Relaxed structures from a DFT study of La in place of Hf at the 180° domain wall on (010) in polar orthorhombic (Pca21) Hf0.5Zr0.5O2

They can include metastable forms and reference structures, such as a clean host or a free molecule. Learned potentials proposed many of the starting structures, and made any amorphous part.

The defect with the wall at one place (Hf27LaO112Zr28, charge -1), relaxed in r2SCAN+rVV10:
168
Lattice="5.0629 5.2509 0 -5.0629 5.2509 0 0.001 0.0001 35.2089" pbc="T T T"
O -1.293 1.375 0.261
O -3.841 6.497 0.263
O 1.222 6.498 0.263
O -1.293 6.626 0.26
Hf 0.007 2.802 1.169
Zr -2.526 5.072 1.173
Zr 2.537 5.071 1.173
Hf 0.007 8.053 1.169
O 1.893 3.265 2.129
O 1.893 8.516 2.129
O -0.629 4.557 2.157
O -0.629 9.808 2.157
O -0.609 1.933 2.905
O -3.153 5.893 2.929
O 1.909 5.893 2.929
O -0.61 7.184 2.905
Hf 0.038 0.17 3.868
Hf 0.038 5.421 3.868
Zr -2.494 7.7 3.861
Zr 2.569 7.7 3.861
O -1.221 3.859 4.822
O -3.767 4.006 4.819
O 1.296 4.006 4.819
O -1.221 9.11 4.822
O 1.298 1.381 5.247
O -1.218 6.485 5.244
O 3.845 6.485 5.244
O 1.298 6.632 5.247
Hf 0.042 2.796 6.188
Zr -2.49 5.075 6.194
Zr 2.573 5.075 6.194
Hf 0.042 8.047 6.188
O -3.145 3.267 7.136
O 1.917 3.267 7.136
O -0.601 4.558 7.161
O -0.601 9.809 7.16
O -0.611 1.933 7.91
O -3.152 5.89 7.937
O 1.911 5.89 7.937
O -0.611 7.184 7.909
Hf 0.028 0.176 8.887
Hf 0.028 5.427 8.887
Zr -2.505 7.697 8.882
Zr 2.558 7.697 8.882
O 1.248 3.874 9.803
O -1.267 3.998 9.806
O 3.796 3.998 9.805
O 1.248 9.125 9.803
O 1.279 1.37 10.255
O -1.237 6.503 10.258
O 3.826 6.503 10.258
O 1.279 6.62 10.255
Hf -0.014 2.801 11.191
Zr -2.543 5.071 11.197
Zr 2.52 5.071 11.197
Hf -0.013 8.052 11.19
O -1.895 3.264 12.126
O -1.895 8.514 12.124
O 0.629 4.558 12.154
O 0.626 9.811 12.152
O 0.622 1.929 12.9
O -1.895 5.896 12.923
O 3.171 5.896 12.923
O 0.625 7.179 12.898
Hf -0.021 0.167 13.889
Hf -0.022 5.419 13.89
Zr -2.553 7.703 13.884
Zr 2.511 7.7 13.884
O 1.233 3.855 14.828
O -1.283 4.011 14.822
O 3.778 4.011 14.817
O 1.234 9.104 14.817
O -1.27 1.383 15.244
O -3.816 6.482 15.235
O 1.248 6.475 15.234
O -1.271 6.636 15.238
Hf -0.014 2.79 16.212
Zr -2.551 5.077 16.222
Zr 2.521 5.076 16.226
Hf -0.014 8.045 16.211
O -1.866 3.279 17.15
O 0.664 4.534 17.193
O -1.865 8.525 17.152
O 0.636 9.81 17.158
O 0.663 1.91 17.894
O -1.838 5.912 17.915
O 3.214 5.893 17.935
O 0.684 7.148 17.874
Hf 0.017 0.151 18.927
Hf 0.007 5.431 18.903
Zr -2.535 7.706 18.907
Zr 2.556 7.695 18.904
O 1.281 9.1 19.725
O -1.244 4.002 19.826
O 1.266 3.872 19.858
O 3.806 3.991 19.858
O -3.778 6.495 20.233
O -1.246 1.366 20.299
O 1.26 6.514 20.26
O -1.253 6.645 20.254
Hf -0.001 2.817 21.242
Zr -2.478 5.071 21.232
Hf 0.013 8.05 21.22
Zr 2.493 5.08 21.252
O -4.284 4.529 21.974
O -1.827 3.293 22.233
O 0.581 4.641 22.165
O -1.758 8.657 22.299
O 0.779 2.071 22.888
O -1.905 5.926 22.998
O 2.894 5.979 22.984
O 0.54 7.291 23.035
La -0.044 0.074 23.889
Hf -0.027 5.431 23.963
Zr -2.54 7.714 24.005
Zr 2.476 7.726 23.998
O 1.192 3.893 24.924
O -1.293 4.035 24.955
O 3.673 3.904 25.114
O 1.283 8.997 25.134
O -1.378 1.453 25.438
O 1.189 6.451 25.367
O -1.277 6.594 25.375
O 1.29 1.35 25.483
Hf -0.035 2.799 26.319
Zr -2.565 5.085 26.355
Zr 2.462 5.09 26.356
Hf -0.061 8 26.379
O -1.849 3.326 27.375
O 0.643 4.537 27.358
O -1.873 8.549 27.415
O 0.627 9.796 27.373
O 0.598 1.933 28.095
O -1.881 5.92 28.099
O 3.157 5.913 28.106
O 0.649 7.153 28.08
Hf -0.062 0.17 29.038
Zr 2.494 7.712 29.035
Hf -0.052 5.412 29.051
Zr -2.6 7.703 29.052
O 1.206 3.86 30.037
O -1.305 4.021 30.043
O 3.756 4.022 30.049
O 1.212 9.102 30.03
O -1.328 1.397 30.45
O 1.19 6.478 30.446
O -1.322 6.638 30.446
O -3.877 6.472 30.453
Hf -0.058 2.793 31.38
Zr -2.592 5.079 31.383
Zr 2.474 5.085 31.383
Hf -0.056 8.046 31.372
O -1.923 3.273 32.353
O 3.137 3.272 32.352
O 0.596 4.55 32.378
O 0.598 9.799 32.378
O 0.598 1.934 33.122
O -1.923 5.888 33.148
O 3.142 5.889 33.149
O 0.6 7.185 33.119
Hf -0.039 0.176 34.076
Hf -0.04 5.428 34.075
Zr -2.569 7.697 34.068
Zr 2.493 7.696 34.069
O -1.261 3.878 35.017
O -3.808 3.994 35.02
O 1.254 3.995 35.02
O -1.261 9.13 35.017

The defect with the wall at one place (Hf27LaO112Zr28, charge -1), relaxed in r2SCAN+rVV10:
168
Lattice="5.0629 5.2509 0 -5.0629 5.2509 0 0.001 0.0001 35.2089" pbc="T T T"
O -1.217 1.369 0.205
O -3.764 6.501 0.207
O 1.299 6.501 0.207
O -1.217 6.619 0.204
Hf 0.076 2.8 1.14
Zr -2.458 5.069 1.146
Zr 2.605 5.069 1.147
Hf 0.075 8.05 1.14
O -3.106 3.262 2.073
O 1.957 3.263 2.075
O -0.567 4.557 2.103
O -0.564 9.81 2.101
O -0.56 1.928 2.85
O -0.562 7.178 2.848
O -3.108 5.895 2.873
O 1.957 5.895 2.873
Hf 0.083 0.166 3.838
Hf 0.084 5.418 3.839
Zr -2.449 7.699 3.834
Zr 2.615 7.702 3.833
O -1.171 3.854 4.777
O -3.716 4.01 4.766
O 1.345 4.01 4.771
O -1.172 9.103 4.767
O -1.185 1.23 5.184
O 1.332 1.382 5.194
O -1.186 6.474 5.184
O 1.333 6.635 5.188
Hf 0.076 2.789 6.162
Zr -2.459 5.076 6.176
Zr 2.614 5.076 6.171
Hf 0.076 8.044 6.161
O -3.135 3.273 7.101
O 1.928 3.278 7.099
O -0.601 4.533 7.143
O -0.574 9.809 7.107
O -0.6 1.909 7.844
O -0.622 7.147 7.823
O -3.152 5.892 7.884
O 1.901 5.912 7.864
Hf 0.045 0.151 8.877
Hf 0.056 5.43 8.852
Zr -2.494 7.695 8.853
Zr 2.597 7.706 8.857
O -1.219 9.1 9.674
O -1.204 3.872 9.807
O -3.743 3.991 9.807
O 1.306 4.002 9.775
O 1.308 1.365 10.249
O -1.198 6.514 10.209
O 3.84 6.495 10.182
O 1.315 6.645 10.203
Hf 0.063 2.818 11.192
Zr -2.431 5.08 11.201
Zr 2.541 5.071 11.181
Hf 0.049 8.05 11.169
O 4.346 4.529 11.923
O -0.519 4.641 12.115
O 1.889 3.293 12.182
O -3.243 3.406 12.248
O -0.717 2.07 12.837
O 1.966 5.926 12.947
O -2.832 5.979 12.933
O -0.479 7.291 12.984
La -4.957 5.324 13.838
Hf 0.089 5.431 13.913
Zr -2.414 7.726 13.948
Zr 2.603 7.714 13.954
O -1.13 3.893 14.873
O 1.355 4.035 14.905
O -3.611 3.904 15.063
O -1.221 8.997 15.084
O -1.127 6.451 15.316
O 1.339 6.593 15.324
O -1.228 1.349 15.432
O -3.623 6.703 15.387
Hf 0.097 2.799 16.268
Zr -2.4 5.089 16.306
Zr 2.627 5.085 16.305
Hf 0.124 8 16.328
O 1.911 3.326 17.325
O -0.582 4.536 17.308
O -0.566 9.795 17.323
O -3.128 3.297 17.365
O -0.536 1.933 18.044
O 1.942 5.92 18.048
O -0.587 7.152 18.029
O -3.095 5.912 18.055
Hf 0.125 0.17 18.987
Hf 0.115 5.412 19
Zr -2.432 7.712 18.985
Zr 2.663 7.703 19.002
O -1.143 3.859 19.987
O -3.694 4.022 19.998
O 1.367 4.02 19.992
O -1.149 9.101 19.98
O -1.123 1.22 20.403
O -1.127 6.477 20.396
O -3.672 6.648 20.399
O 1.385 6.638 20.395
Hf 0.121 2.792 21.33
Zr -2.412 5.084 21.332
Zr 2.654 5.078 21.332
Hf 0.118 8.045 21.322
O -3.075 3.271 22.301
O 1.985 3.273 22.303
O -0.533 4.549 22.328
O -0.535 9.798 22.328
O -0.536 1.933 23.071
O -3.079 5.888 23.099
O 1.986 5.887 23.098
O -0.537 7.184 23.068
Hf 0.102 0.175 24.026
Hf 0.103 5.427 24.025
Zr -2.43 7.695 24.019
Zr 2.632 7.696 24.018
O 1.324 3.877 24.967
O -1.192 3.994 24.969
O 1.324 9.129 24.966
O -1.192 9.244 24.97
O -1.161 1.245 25.422
O -1.161 6.497 25.421
O -3.708 6.625 25.419
O 1.355 6.625 25.419
Hf 0.054 2.8 26.327
Zr -2.475 5.07 26.332
Zr 2.587 5.07 26.332
Hf 0.055 8.051 26.328
O -1.831 3.264 27.287
O -4.372 4.556 27.316
O 0.691 4.556 27.316
O -1.831 8.515 27.288
O 0.671 1.932 28.064
O -1.847 5.891 28.088
O 3.215 5.891 28.088
O 0.671 7.182 28.064
Hf 0.024 0.169 29.027
Hf 0.024 5.42 29.027
Zr -2.507 7.699 29.019
Zr 2.556 7.699 29.019
O 1.283 3.858 29.98
O -1.233 4.005 29.977
O 3.83 4.005 29.977
O 1.283 9.109 29.98
O -1.236 1.38 30.405
O -3.783 6.483 30.403
O 1.28 6.483 30.403
O -1.236 6.63 30.405
Hf 0.021 2.795 31.346
Hf 0.021 8.045 31.346
Zr -2.51 5.073 31.353
Zr 2.553 5.073 31.353
O -1.855 3.266 32.294
O 0.663 4.557 32.319
O -1.855 8.517 32.294
O 0.663 9.808 32.319
O 0.674 1.931 33.068
O -1.848 5.889 33.095
O 3.215 5.889 33.096
O 0.674 7.183 33.068
Hf 0.035 0.174 34.045
Hf 0.035 5.425 34.045
Zr -2.495 7.695 34.04
Zr 2.568 7.696 34.04
O -1.185 3.873 34.962
O -3.732 3.997 34.964
O 1.33 3.997 34.964
O -1.185 9.124 34.961

The defect with the wall at one place (Hf27LaO112Zr28, charge -1), relaxed in r2SCAN+rVV10:
168
Lattice="5.0629 5.2509 0 -5.0629 5.2509 0 0.001 0.0001 35.2089" pbc="T T T"
O -1.276 1.37 0.236
O -3.824 6.497 0.238
O 1.239 6.497 0.238
O -1.276 6.621 0.235
Hf 0.022 2.8 1.157
Zr -2.512 5.068 1.162
Zr 2.551 5.068 1.162
Hf 0.022 8.051 1.157
O 1.909 3.261 2.103
O -0.613 4.557 2.131
O 1.909 8.512 2.103
O -0.613 9.808 2.131
O -0.599 1.929 2.88
O -3.144 5.893 2.904
O 1.92 5.893 2.904
O -0.599 7.179 2.88
Zr -2.483 7.699 3.849
Zr 2.58 7.7 3.849
Hf 0.049 0.168 3.856
Hf 0.049 5.419 3.855
O -1.205 3.857 4.796
O -3.752 4.006 4.793
O 1.31 4.005 4.793
O -1.206 9.108 4.796
O 1.306 1.379 5.221
O -1.21 6.484 5.219
O 3.853 6.485 5.219
O 1.306 6.629 5.221
Hf 0.054 2.796 6.175
Zr -2.478 5.073 6.183
Zr 2.585 5.072 6.182
Hf 0.054 8.046 6.175
O -3.132 3.263 7.109
O 1.929 3.265 7.111
O -0.588 4.559 7.135
O -0.587 9.811 7.134
O -0.604 1.93 7.886
O -3.146 5.891 7.911
O 1.917 5.891 7.91
O -0.605 7.181 7.884
Hf 0.036 0.174 8.874
Hf 0.036 5.426 8.875
Zr -2.497 7.698 8.87
Zr 2.566 7.696 8.869
O 1.255 3.875 9.781
O -1.261 4 9.78
O 3.8 4 9.776
O 1.256 9.122 9.771
O 1.286 1.37 10.229
O -1.231 6.503 10.232
O 3.833 6.503 10.237
O 1.286 6.617 10.228
Hf -0.005 2.8 11.176
Zr -2.539 5.07 11.184
Zr 2.532 5.069 11.189
Hf -0.004 8.056 11.175
O -1.892 3.26 12.091
O 0.639 4.554 12.136
O -1.89 8.506 12.093
O 0.615 9.829 12.103
O 0.625 1.93 12.882
O -1.872 5.897 12.9
O 3.18 5.877 12.92
O 0.646 7.167 12.861
Hf 0.01 0.156 13.892
Hf -0.001 5.435 13.867
Zr -2.542 7.703 13.871
Zr 2.549 7.693 13.867
O 1.28 9.108 14.681
O 1.263 3.879 14.814
O -1.247 3.995 14.783
O 3.803 3.984 14.815
O -3.781 6.5 15.2
O 1.258 6.518 15.226
O -1.256 6.641 15.221
O -1.249 1.361 15.267
Hf -0.002 2.817 16.202
Zr -2.481 5.068 16.192
Zr 2.49 5.079 16.213
Hf 0.01 8.05 16.18
O -4.287 4.529 16.932
O 0.576 4.641 17.124
O -1.831 3.291 17.192
O -1.762 8.655 17.258
O 0.774 2.072 17.85
O 2.887 5.975 17.946
O -1.91 5.922 17.96
O 0.535 7.292 17.997
La -0.046 0.072 18.848
Hf -0.029 5.43 18.924
Zr -2.543 7.712 18.965
Zr 2.474 7.725 18.959
O 1.19 3.891 19.884
O -1.295 4.033 19.916
O 3.672 3.902 20.075
O 1.282 8.996 20.094
O 1.187 6.449 20.327
O -1.278 6.593 20.335
O 1.288 1.347 20.442
O -1.38 1.451 20.398
Hf -0.035 2.797 21.279
Zr -2.565 5.084 21.315
Zr 2.463 5.089 21.316
Hf -0.061 7.998 21.339
O -1.845 3.326 22.338
O 0.648 4.532 22.322
O 0.633 9.791 22.337
O -1.867 8.549 22.379
O 0.652 7.148 23.038
O 0.601 1.929 23.053
O -1.878 5.919 23.056
O 3.16 5.911 23.064
Hf -0.063 0.166 23.998
Hf -0.053 5.409 24.01
Zr -2.601 7.702 24.012
Zr 2.494 7.711 23.995
O 1.205 3.852 25.004
O -1.304 4.024 25.011
O 3.757 4.025 25.017
O 1.212 9.094 24.997
O -1.328 1.402 25.406
O -3.878 6.461 25.41
O 1.19 6.467 25.403
O -1.323 6.644 25.402
Hf -0.054 2.786 26.345
Zr -2.588 5.08 26.347
Zr 2.478 5.086 26.348
Hf -0.051 8.038 26.337
O -1.89 3.288 27.34
O -1.892 8.537 27.338
O 0.631 4.527 27.366
O 0.632 9.776 27.366
O 0.621 1.911 28.064
O -1.899 5.905 28.089
O 3.167 5.906 28.09
O 0.622 7.162 28.061
Hf -0.052 0.163 29.04
Hf -0.053 5.415 29.039
Zr -2.584 7.702 29.03
Zr 2.478 7.701 29.032
O 1.21 3.849 30.015
O -1.306 4.011 30.012
O 3.757 4.011 30.012
O 1.21 9.1 30.016
O -1.317 1.385 30.427
O -3.864 6.474 30.425
O 1.199 6.475 30.425
O -1.317 6.637 30.427
Hf -0.052 2.79 31.365
Zr -2.584 5.075 31.371
Zr 2.479 5.075 31.371
Hf -0.052 8.041 31.366
O -1.919 3.269 32.328
O 3.144 3.269 32.328
O 0.6 4.55 32.352
O 0.6 9.801 32.352
O 0.611 1.931 33.096
O -1.911 5.887 33.124
O 3.152 5.887 33.124
O 0.611 7.182 33.096
Hf -0.027 0.174 34.064
Hf -0.027 5.425 34.064
Zr -2.556 7.693 34.058
Zr 2.507 7.693 34.058
O -1.245 3.874 34.992
O -3.792 3.994 34.994
O 1.27 3.994 34.994
O -1.245 9.125 34.992

The defect with the wall at one place (Hf27LaO112Zr28, charge -1), relaxed in r2SCAN+rVV10:
168
Lattice="5.0629 5.2509 0 -5.0629 5.2509 0 0.001 0.0001 35.2089" pbc="T T T"
O -1.273 1.371 0.235
O -3.82 6.498 0.237
O 1.243 6.498 0.237
O -1.273 6.621 0.235
Hf 0.026 2.799 1.157
Zr -2.507 5.068 1.162
Zr 2.555 5.068 1.161
Hf 0.026 8.05 1.157
O 1.911 3.262 2.105
O -0.611 4.555 2.133
O 1.911 8.513 2.105
O -0.612 9.806 2.134
O -0.595 1.926 2.878
O -3.139 5.893 2.902
O 1.923 5.893 2.902
O -0.595 7.177 2.878
Zr -2.474 7.7 3.849
Zr 2.588 7.7 3.849
Hf 0.057 0.165 3.855
Hf 0.057 5.416 3.855
O -1.197 3.85 4.802
O -3.744 4.01 4.801
O 1.319 4.01 4.801
O -1.196 9.101 4.804
O 1.314 1.385 5.217
O -1.202 6.476 5.215
O 3.861 6.475 5.215
O 1.314 6.636 5.217
Hf 0.059 2.79 6.179
Zr -2.472 5.074 6.187
Zr 2.59 5.074 6.187
Hf 0.059 8.04 6.18
O -3.152 3.278 7.135
O 1.909 3.279 7.136
O -0.609 4.54 7.16
O -0.611 9.789 7.163
O -0.617 1.907 7.866
O -3.159 5.912 7.891
O 1.906 5.91 7.893
O -0.614 7.158 7.868
Hf 0.06 0.164 8.876
Hf 0.062 5.411 8.879
Zr -2.469 7.702 8.873
Zr 2.592 7.703 8.874
O -1.182 3.848 9.81
O -3.736 4.014 9.802
O 1.332 4.011 9.812
O -1.186 9.1 9.82
O 1.317 1.383 10.226
O -1.196 6.479 10.226
O 3.866 6.478 10.229
O 1.318 6.626 10.227
Hf 0.067 2.79 11.205
Zr -2.462 5.07 11.208
Zr 2.605 5.069 11.211
Hf 0.076 8.046 11.202
O -3.089 3.239 12.086
O 1.934 3.267 12.127
O -0.574 4.555 12.155
O -0.574 9.804 12.166
O -0.587 1.915 12.908
O -3.136 5.894 12.913
O 1.919 5.883 12.933
O -0.599 7.17 12.892
Hf 0.057 0.161 13.93
Hf 0.039 5.431 13.896
Zr -2.493 7.701 13.888
Zr 2.585 7.684 13.877
O 1.286 9.097 14.669
O 1.268 3.889 14.814
O -1.245 3.993 14.792
O 3.805 3.977 14.816
O 1.301 1.393 15.227
O -1.228 6.518 15.249
O 3.837 6.497 15.297
O 1.287 6.632 15.257
Hf -0.005 2.821 16.206
Zr -2.485 5.054 16.203
Zr 2.485 5.075 16.22
Hf 0.002 8.055 16.178
O -4.352 4.583 16.873
O 0.537 4.66 17.109
O -1.879 3.274 17.178
O 3.259 3.384 17.242
O 0.725 2.101 17.888
O -1.951 5.907 17.981
O 2.848 5.952 17.978
O 0.506 7.322 18.014
La -0.045 0.07 18.847
Hf -0.036 5.439 18.927
Zr -2.557 7.714 18.971
Zr 2.47 7.716 18.97
O 1.188 3.903 19.889
O -1.294 4.029 19.911
O 3.669 3.9 20.071
O 1.282 9.001 20.096
O 1.183 6.456 20.333
O -1.282 6.591 20.339
O -1.378 1.445 20.404
O 1.285 1.35 20.448
Hf -0.037 2.8 21.281
Zr -2.566 5.085 21.316
Zr 2.462 5.09 21.317
Hf -0.064 8.001 21.34
O -1.849 3.327 22.336
O 0.644 4.535 22.322
O 0.628 9.795 22.336
O -1.873 8.551 22.377
O 0.647 7.153 23.04
O 0.596 1.933 23.055
O -1.882 5.921 23.059
O 3.155 5.913 23.067
Hf -0.065 0.169 23.999
Hf -0.054 5.412 24.012
Zr -2.603 7.704 24.013
Zr 2.492 7.713 23.996
O 1.205 3.855 25.005
O -1.305 4.025 25.01
O 3.756 4.027 25.017
O 1.211 9.098 24.997
O -1.329 1.405 25.407
O -3.878 6.464 25.41
O 1.189 6.471 25.404
O -1.324 6.646 25.403
Hf -0.054 2.788 26.345
Zr -2.588 5.082 26.347
Zr 2.478 5.088 26.348
Hf -0.051 8.041 26.337
O -1.89 3.29 27.34
O 3.171 3.289 27.338
O 0.631 4.529 27.366
O 0.632 9.778 27.366
O 0.622 1.913 28.064
O -1.899 5.907 28.089
O 3.167 5.908 28.09
O 0.623 7.164 28.061
Hf -0.051 0.165 29.04
Hf -0.052 5.417 29.039
Zr -2.583 7.703 29.031
Zr 2.479 7.703 29.032
O 1.212 3.851 30.015
O -1.305 4.013 30.012
O 3.759 4.013 30.012
O 1.212 9.102 30.015
O -1.316 1.387 30.427
O -3.862 6.476 30.425
O 1.2 6.476 30.424
O -1.316 6.639 30.427
Hf -0.05 2.792 31.365
Zr -2.581 5.077 31.371
Zr 2.481 5.077 31.371
Hf -0.05 8.043 31.366
O -1.916 3.271 32.328
O 3.147 3.271 32.328
O 0.603 4.551 32.352
O 0.603 9.802 32.352
O 0.614 1.932 33.096
O -1.907 5.888 33.124
O 3.155 5.888 33.124
O 0.615 7.182 33.096
Hf -0.023 0.174 34.064
Hf -0.023 5.425 34.064
Zr -2.553 7.694 34.058
Zr 2.51 7.694 34.058
O -1.241 3.874 34.992
O -3.789 3.995 34.995
O 1.274 3.994 34.995
O -1.241 9.125 34.992

The defect with the wall at one place (Hf27LaO112Zr28, charge -1), relaxed in r2SCAN+rVV10:
168
Lattice="5.0629 5.2509 0 -5.0629 5.2509 0 0.001 0.0001 35.2089" pbc="T T T"
O -1.221 1.372 0.231
O -3.769 6.5 0.234
O 1.294 6.499 0.234
O -1.221 6.622 0.231
Hf 0.075 2.8 1.153
Zr -2.458 5.071 1.158
Zr 2.605 5.071 1.158
Hf 0.075 8.051 1.152
O -3.106 3.265 2.101
O 1.957 3.265 2.101
O -0.565 4.556 2.129
O -0.565 9.807 2.129
O -0.553 1.93 2.874
O -3.097 5.894 2.898
O 1.966 5.894 2.898
O -0.553 7.18 2.874
Zr -2.437 7.701 3.845
Zr 2.627 7.701 3.844
Hf 0.095 0.168 3.851
Hf 0.095 5.419 3.85
O -1.162 3.853 4.799
O -3.708 4.011 4.796
O 1.354 4.011 4.797
O -1.162 9.104 4.798
O -1.167 1.226 5.211
O -1.167 6.477 5.21
O -3.714 6.639 5.213
O 1.349 6.638 5.213
Hf 0.09 2.791 6.175
Zr -2.441 5.078 6.182
Zr 2.622 5.078 6.182
Hf 0.09 8.041 6.175
O -3.127 3.283 7.131
O 1.936 3.283 7.133
O -0.586 4.538 7.16
O -0.583 9.79 7.157
O -0.59 1.91 7.861
O -3.136 5.913 7.886
O 1.928 5.913 7.885
O -0.592 7.159 7.859
Hf 0.084 0.163 8.871
Hf 0.084 5.415 8.873
Zr -2.448 7.703 8.867
Zr 2.616 7.706 8.867
O -1.165 3.847 9.819
O -3.71 4.018 9.807
O 1.351 4.018 9.812
O -1.167 9.097 9.807
O -1.179 1.226 10.215
O 1.338 1.387 10.224
O -1.18 6.471 10.215
O 1.338 6.641 10.218
Hf 0.084 2.789 11.2
Zr -2.451 5.077 11.212
Zr 2.621 5.077 11.208
Hf 0.084 8.045 11.197
O -3.129 3.274 12.138
O 1.936 3.277 12.135
O -0.567 9.81 12.145
O -0.594 4.534 12.18
O -0.593 1.908 12.88
O -3.146 5.894 12.92
O 1.907 5.915 12.9
O -0.617 7.147 12.858
Hf 0.055 0.151 13.914
Hf 0.065 5.432 13.888
Zr -2.485 7.694 13.889
Zr 2.605 7.706 13.892
O -1.21 9.102 14.709
O -1.195 3.874 14.84
O -3.733 3.988 14.842
O 1.314 3.998 14.801
O -1.185 6.519 15.246
O 3.852 6.501 15.22
O 1.327 6.643 15.242
O -3.743 6.608 15.288
Hf 0.078 2.817 16.224
Zr -2.41 5.077 16.235
Zr 2.554 5.063 16.209
Hf 0.063 8.055 16.206
O 4.373 4.545 16.949
O -0.486 4.646 17.131
O 1.927 3.274 17.185
O -3.221 3.407 17.281
O -0.684 2.083 17.89
O 1.972 5.906 17.98
O -2.774 5.973 17.985
O -0.451 7.311 18.036
La -4.906 5.32 18.863
Hf 0.064 5.441 18.948
Zr -2.412 7.745 18.983
Zr 2.601 7.664 18.981
O 1.295 3.91 19.881
O -1.19 4.012 19.907
O 1.421 8.987 20.109
O -1.254 9.149 20.056
O -1.229 1.34 20.447
O -1.148 6.495 20.374
O 1.317 6.535 20.354
O -3.621 6.699 20.438
Hf 0.065 2.804 21.277
Zr -2.45 5.071 21.323
Zr 2.582 5.082 21.319
Hf 0.054 7.999 21.34
O -1.761 3.314 22.331
O 0.728 4.548 22.311
O -4.354 4.559 22.319
O -1.786 8.541 22.359
O 0.682 1.936 23.056
O -1.803 5.908 23.078
O 3.226 5.899 23.09
O 0.724 7.165 23.06
Hf 0.026 0.17 23.997
Hf 0.038 5.411 24.012
Zr -2.51 7.701 24.009
Zr 2.582 7.708 24.003
O 1.295 3.856 25
O -1.215 4.02 25.008
O 3.846 4.02 25.011
O 1.3 9.102 24.992
O -1.236 1.399 25.412
O -3.788 6.469 25.409
O 1.28 6.473 25.41
O -1.233 6.643 25.407
Hf 0.034 2.79 26.343
Zr -2.501 5.082 26.343
Zr 2.566 5.084 26.344
Hf 0.035 8.042 26.334
O -1.809 3.289 27.336
O -1.811 8.538 27.335
O -4.351 4.53 27.361
O 0.712 4.531 27.363
O 0.697 1.913 28.064
O -1.824 5.907 28.088
O 3.242 5.908 28.089
O 0.696 7.166 28.062
Hf 0.023 0.165 29.037
Hf 0.022 5.417 29.035
Zr -2.509 7.704 29.028
Zr 2.552 7.704 29.028
O 1.282 3.852 30.012
O -1.234 4.013 30.009
O 3.829 4.013 30.009
O 1.282 9.103 30.012
O -1.245 1.387 30.425
O -3.792 6.477 30.423
O 1.27 6.478 30.423
O -1.245 6.638 30.425
Hf 0.017 2.793 31.36
Zr -2.514 5.077 31.366
Zr 2.548 5.077 31.366
Hf 0.017 8.044 31.361
O -1.853 3.27 32.323
O 0.665 4.553 32.348
O -1.853 8.521 32.323
O 0.665 9.804 32.348
O 0.672 1.933 33.093
O -1.85 5.889 33.121
O 3.213 5.889 33.121
O 0.672 7.184 33.093
Hf 0.032 0.175 34.059
Hf 0.032 5.426 34.059
Zr -2.498 7.696 34.053
Zr 2.565 7.696 34.053
O -1.189 3.876 34.988
O -3.736 3.995 34.991
O 1.326 3.995 34.991
O -1.189 9.127 34.988
